Relaxed point defects in AlLiO2 (I-42d)

Each is one defect in a periodic cell, named by the atoms that it adds and removes. Nearby atoms may have rearranged, and its site needn't be the most stable one. Unless it was free, the lattice is the bulk crystal's, which may come from another functional.

One Li vacancy (Al24Li23O48, charge +1, atomic moments summing to 1.7 μB), loosely relaxed in r2SCAN:
95
Lattice="-6.5972 -6.5972 -4.1611 6.5972 -6.5972 -4.1611 4.3981 -4.3981 8.3222" pbc="T T T"
O 0.912 -12.101 -7.285
Al 0.015 -10.98 -6.277
O -1.217 -11.826 -5.305
O 1.084 -10.094 -5.202
Al 2.225 -10.969 -4.201
Li -4.409 -8.781 -4.169
Li -0.009 -8.798 -4.165
Li 4.42 -8.789 -4.18
Al 2.194 -6.602 -4.163
O 3.112 -14.28 -3.115
O -1.288 -9.902 -3.114
O 3.112 -9.89 -3.124
O -3.106 -7.707 -3.133
O 1.281 -7.703 -3.13
O 5.696 -7.697 -3.128
O -1.289 -5.506 -3.126
O 3.109 -5.501 -3.131
O 1.376 -11.983 -3.022
Li -0.022 -10.998 -2.07
Li 4.413 -11.008 -2.091
Al -2.189 -8.784 -2.083
Al 2.183 -8.791 -2.084
Al 6.593 -8.819 -2.12
Li -4.389 -6.577 -2.095
Li -0.003 -6.602 -2.088
Li 4.397 -6.621 -2.1
Al -2.192 -4.404 -2.091
Al 2.188 -4.412 -2.096
Al 2.223 -13.208 -2.046
O 7.82 -7.973 -1.141
O 3.3 -7.888 -1.057
O 3.295 -3.497 -1.052
O 1.098 -14.101 -1.04
O 3.313 -12.272 -1.029
O -3.292 -9.708 -1.042
O 1.103 -9.705 -1.034
O 5.518 -9.702 -1.047
O -1.098 -7.885 -1.036
O -3.296 -5.315 -1.048
O 1.104 -5.321 -1.047
O -1.1 -3.496 -1.043
Al 4.419 -13.187 -0.001
Li 2.177 -11.007 -0.002
Li 6.608 -10.994 0.004
Al -4.363 -8.819 0.043
Al 0.001 -8.793 0.007
Al 4.377 -8.828 -0.044
Li -2.19 -6.593 0.001
Li 2.196 -6.607 -0.005
Al 0 -4.414 -0.015
Al 4.366 -4.38 0.036
O 3.491 -14.284 1.025
O 0.908 -12.095 1.037
O 5.319 -12.089 1.042
O -0.914 -9.894 1.039
O 3.494 -9.901 1.041
O 0.917 -7.697 1.042
O -0.905 -5.5 1.04
O 3.489 -5.514 1.042
O 0.922 -3.313 1.018
O 7.886 -9.893 1.053
O 5.218 -7.811 1.137
Li 2.202 -13.189 2.065
Li 6.599 -13.19 2.078
Al 0 -10.994 2.077
Al 4.406 -11.005 2.089
Al 8.796 -11 2.092
Li -2.186 -8.796 2.093
Li 2.19 -8.79 2.091
Li 6.616 -8.798 2.092
Al 0.008 -6.597 2.081
Al 4.372 -6.587 2.116
Li 2.186 -4.408 2.083
O -1.099 -11.907 3.114
O 3.297 -11.913 3.113
O 7.694 -11.912 3.126
O 1.1 -10.089 3.117
O 5.494 -10.085 3.124
O 9.895 -10.082 3.121
O -1.092 -7.507 3.12
O 3.283 -7.511 3.139
O 1.101 -5.683 3.125
O 5.497 -5.691 3.121
Al -2.195 -10.994 4.149
Al 2.201 -10.998 4.152
Li 0.007 -8.8 4.154
Li 4.394 -8.799 4.166
Li 8.798 -8.8 4.161
Al 2.186 -6.595 4.176
Al 6.595 -6.599 4.166
Li 4.409 -4.415 4.181
O 1.281 -7.7 5.211
O 5.684 -7.7 5.198
O 3.105 -5.495 5.206
Li 4.397 -6.601 6.24

One Li vacancy (Al46Li45O92, charge -1), relaxed in r2SCAN:
183
Lattice="4.3981 8.7963 -8.3222 8.7963 -4.3981 8.3222 6.5972 -10.9953 -4.1611" pbc="T T T"
Al 10.998 -2.201 -12.472
O 12.196 -3.556 -9.455
O 9.799 -0.845 -9.454
O 7.661 0.932 -9.339
Al 8.8 -4.407 -8.311
Al 13.206 -4.396 -8.332
Al 8.789 -0.004 -8.331
Li 6.587 2.206 -8.314
O 7.862 -5.534 -7.305
O 12.298 -5.502 -7.288
O 14.11 -3.304 -7.273
O 7.885 -1.097 -7.274
O 9.694 1.103 -7.285
O 7.883 3.303 -7.277
O 5.292 5.482 -7.294
O 9.641 -3.397 -7.189
O 12.355 -1.002 -7.186
Al 8.796 -6.594 -6.252
Li 10.999 -4.366 -6.279
Li 10.997 -0.032 -6.276
Al 13.195 -6.597 -6.242
Li 6.613 -4.394 -6.25
Li 15.393 -4.396 -6.237
Al 8.806 -2.21 -6.25
Al 13.189 -2.191 -6.248
Li 6.601 -0.005 -6.245
Al 8.794 2.199 -6.242
Li 6.594 4.415 -6.235
Al 4.409 6.606 -6.232
O 7.703 -7.505 -5.206
O 12.099 -7.51 -5.2
O 9.897 -5.697 -5.205
O 14.298 -5.695 -5.2
O 7.681 -3.093 -5.189
O 12.11 -3.113 -5.189
O 5.485 -1.284 -5.196
O 9.883 -1.288 -5.189
O 14.312 -1.307 -5.187
O 7.691 1.292 -5.201
O 12.1 1.3 -5.2
O 5.493 3.109 -5.201
O 9.895 3.106 -5.199
O 3.296 5.685 -5.209
O 7.734 5.662 -5.181
Li 8.793 -8.793 -4.155
Li 13.194 -8.795 -4.159
Al 6.607 -6.59 -4.167
Al 10.996 -6.596 -4.167
Al 15.395 -6.6 -4.155
Li 8.801 -4.387 -4.185
Li 13.198 -4.398 -4.166
Al 6.585 -2.194 -4.156
Al 10.996 -2.201 -4.174
Al 15.405 -2.21 -4.152
Li 4.392 0.002 -4.158
Li 8.793 -0.004 -4.17
Li 13.194 -0.014 -4.181
Al 6.594 2.201 -4.161
Al 10.995 2.196 -4.163
Li 4.4 4.415 -4.164
Li 8.803 4.389 -4.151
Li 17.607 -4.404 -4.136
O 7.511 -9.885 -3.132
O 11.905 -9.893 -3.122
O 5.706 -7.683 -3.131
O 10.092 -7.694 -3.121
O 14.483 -7.704 -3.122
O 18.881 -7.711 -3.133
O 7.513 -5.485 -3.128
O 11.908 -5.502 -3.121
O 16.295 -5.501 -3.117
O 5.678 -3.293 -3.111
O 10.088 -3.297 -3.123
O 14.488 -3.308 -3.117
O 3.103 -1.099 -3.121
O 7.498 -1.094 -3.117
O 11.901 -1.104 -3.124
O 5.684 1.102 -3.12
O 10.081 1.099 -3.122
O 3.112 3.295 -3.126
O 7.508 3.292 -3.116
O 11.901 3.297 -3.117
O 10.091 5.494 -3.116
Al 6.589 -8.807 -2.071
Al 10.994 -8.795 -2.079
Al 15.395 -8.8 -2.078
Li 4.405 -6.616 -2.071
Li 8.792 -6.602 -2.083
Li 13.199 -6.6 -2.082
Al 6.596 -4.398 -2.084
Al 10.995 -4.398 -2.088
Al 15.398 -4.4 -2.069
Li 4.389 -2.198 -2.073
Li 8.793 -2.202 -2.093
Li 13.194 -2.205 -2.092
Al 2.197 0 -2.077
Al 6.592 0.004 -2.079
Al 10.99 -0.006 -2.088
Al 15.392 -0.007 -2.079
Li 4.396 2.203 -2.079
Li 8.796 2.197 -2.079
Li 13.192 2.194 -2.076
Al 10.997 4.396 -2.072
Li 8.767 -10.995 -2.045
Li 17.626 -6.6 -2.042
O 9.902 -9.695 -1.033
O 14.288 -9.71 -1.044
O 7.702 -7.886 -1.047
O 12.102 -7.887 -1.044
O 16.49 -7.9 -1.036
O 5.499 -5.305 -1.039
O 9.897 -5.304 -1.045
O 14.292 -5.315 -1.036
O 3.293 -3.492 -1.037
O 7.695 -3.487 -1.043
O 12.095 -3.494 -1.042
O 5.494 -0.906 -1.039
O 9.89 -0.914 -1.045
O 14.284 -0.916 -1.048
O 3.299 0.91 -1.042
O 7.695 0.908 -1.038
O 12.085 0.902 -1.045
O 9.894 3.484 -1.039
Li 10.982 -10.995 0.005
Li 15.385 -11.005 -0.007
Al 8.796 -8.788 0.012
Al 13.195 -8.797 0.002
Li 6.595 -6.614 -0.003
Li 11.003 -6.591 -0.01
Li 15.41 -6.6 0.005
Al 4.396 -4.4 0.001
Al 8.792 -4.403 -0.007
Al 13.196 -4.4 0
Li 2.188 -2.199 0.02
Li 6.591 -2.2 -0.003
Li 10.99 -2.206 -0.006
Al 4.395 0.002 0.004
Al 8.794 -0.005 -0.001
Al 13.184 -0.009 -0.005
Li 10.998 2.197 0.007
O 14.103 -12.099 1.041
O 12.288 -9.899 1.041
O 9.733 -7.661 1.022
O 14.102 -7.695 1.04
O 7.884 -5.496 1.039
O 12.285 -5.496 1.041
O 5.309 -3.298 1.036
O 9.701 -3.304 1.037
O 14.096 -3.299 1.045
O 3.499 -1.103 1.04
O 7.883 -1.104 1.038
O 12.274 -1.111 1.034
O 9.702 1.092 1.04
Li 15.393 -13.194 2.09
Al 13.199 -10.996 2.084
Li 10.982 -8.803 2.077
Al 8.8 -6.599 2.073
Al 13.191 -6.599 2.082
Li 6.591 -4.403 2.079
Li 10.992 -4.402 2.079
Al 4.398 -2.204 2.087
Al 8.792 -2.205 2.078
Al 13.189 -2.198 2.082
Li 6.592 -0.001 2.08
Li 10.998 0.004 2.085
O 14.298 -14.489 3.123
O 12.111 -11.912 3.129
O 14.3 -10.08 3.115
O 12.093 -7.507 3.123
O 9.894 -5.687 3.124
O 7.693 -3.112 3.122
O 12.09 -3.112 3.12
O 5.502 -1.289 3.121
O 9.892 -1.299 3.116
Li 13.195 -8.8 4.163
Al 10.991 -6.601 4.162
Li 8.793 -4.402 4.165
Al 6.594 -2.2 4.164
Al 10.994 -2.199 4.161
O 11.912 -9.901 5.21
O 10.085 -7.702 5.202
O 10.085 -3.298 5.202
O 9.894 -5.308 7.281
